Relaxed point defects in NiVO4 (C2/c)

Each is one defect in a periodic cell, named by the atoms that it adds and removes. Nearby atoms may have rearranged, and its site needn't be the most stable one. Unless it was free, the lattice is the bulk crystal's, which may come from another functional.

One O vacancy (Ni16O63V16, net moment 2 μB), relaxed in r2SCAN:
95
Lattice="-10.9997 0 -0.0558 -5.115 8.0755 -5.9896 -5.115 -8.0755 -5.9896" pbc="T T T"
V -18.508 -1.128 -10.563
O -19.971 -0.098 -10.585
O -14.474 -0.112 -10.592
V -13.016 -1.135 -10.533
O -17.031 -0.119 -10.538
O -11.561 -0.089 -10.48
O -18.59 -2.116 -9.233
O -13.125 -2.12 -9.203
O -15.866 1.911 -9.218
O -10.377 1.952 -9.194
Ni -18.607 -3.971 -9.073
Ni -10.377 0.06 -9.053
Ni -13.123 -3.985 -9.044
Ni -15.879 0.061 -9.047
O -10.377 -1.823 -8.882
O -13.144 2.242 -8.863
O -7.631 2.266 -8.922
O -15.875 -1.793 -8.822
O -17.409 -3.821 -7.621
O -11.916 -3.817 -7.607
O -17.341 0.223 -7.621
O -14.705 0.229 -7.587
O -9.184 0.199 -7.635
V -7.726 1.265 -7.588
O -17.412 4.236 -7.587
O -11.906 4.265 -7.611
V -15.969 5.29 -7.564
V -10.447 5.277 -7.59
O -14.51 -3.822 -7.517
O -9.001 -3.802 -7.477
V -15.953 -2.815 -7.519
V -10.47 -2.779 -7.54
O -11.762 0.223 -7.531
V -13.234 1.24 -7.542
O -9.035 4.239 -7.454
O -14.489 4.27 -7.516
O -10.542 6.243 -6.269
O -13.272 -5.788 -6.162
O -7.788 -5.835 -6.221
O -10.598 -1.764 -6.222
O -13.302 2.232 -6.212
O -7.786 2.215 -6.224
O -16.048 6.3 -6.238
Ni -16.03 -8.001 -6.067
Ni -10.529 -8.015 -6.052
Ni -13.254 -3.96 -6.063
O -15.982 -1.94 -6.061
Ni -16.099 0.099 -6.09
Ni -10.491 0.077 -6.149
Ni -13.312 4.101 -6.06
Ni -7.819 -3.97 -6.035
Ni -7.808 4.086 -6.03
O -10.536 -6.127 -5.884
O -7.821 -2.099 -5.861
O -10.57 1.895 -5.919
O -5.062 2.025 -5.852
O -13.311 5.959 -5.901
O -7.813 5.957 -5.873
O -5.038 -6.128 -5.836
O -13.368 -2.13 -5.839
O -6.626 -4.151 -4.588
O -12.08 -4.112 -4.602
V -14.458 -1.83 -4.575
O -14.771 -0.161 -4.55
O -9.452 -0.121 -4.593
V -10.66 2.91 -4.588
O -12.113 3.949 -4.625
O -6.636 3.95 -4.581
V -10.643 -5.162 -4.549
V -5.168 -5.137 -4.521
O -9.184 -4.123 -4.493
O -14.752 -3.94 -4.494
V -7.93 -1.099 -4.54
O -6.465 -0.079 -4.491
V -5.155 2.941 -4.508
O -9.191 3.927 -4.504
O -14.682 3.967 -4.52
O -10.778 1.95 -3.267
O -13.528 -2.154 -3.19
O -7.986 -2.094 -3.217
O -5.252 1.92 -3.184
Ni -13.456 -3.976 -3.066
Ni -8.011 -3.968 -3.045
O -5.155 -1.824 -3.012
Ni -10.67 0.062 -2.983
Ni -5.26 0.083 -3.029
O -10.813 -1.846 -2.923
O -8.023 2.227 -2.865
O -2.507 2.238 -2.878
O -12.084 0.245 -1.554
O -4.041 0.218 -1.573
V -2.574 1.241 -1.553
O -9.433 0.235 -1.493
O -6.596 0.213 -1.49
V -8.045 1.276 -1.5
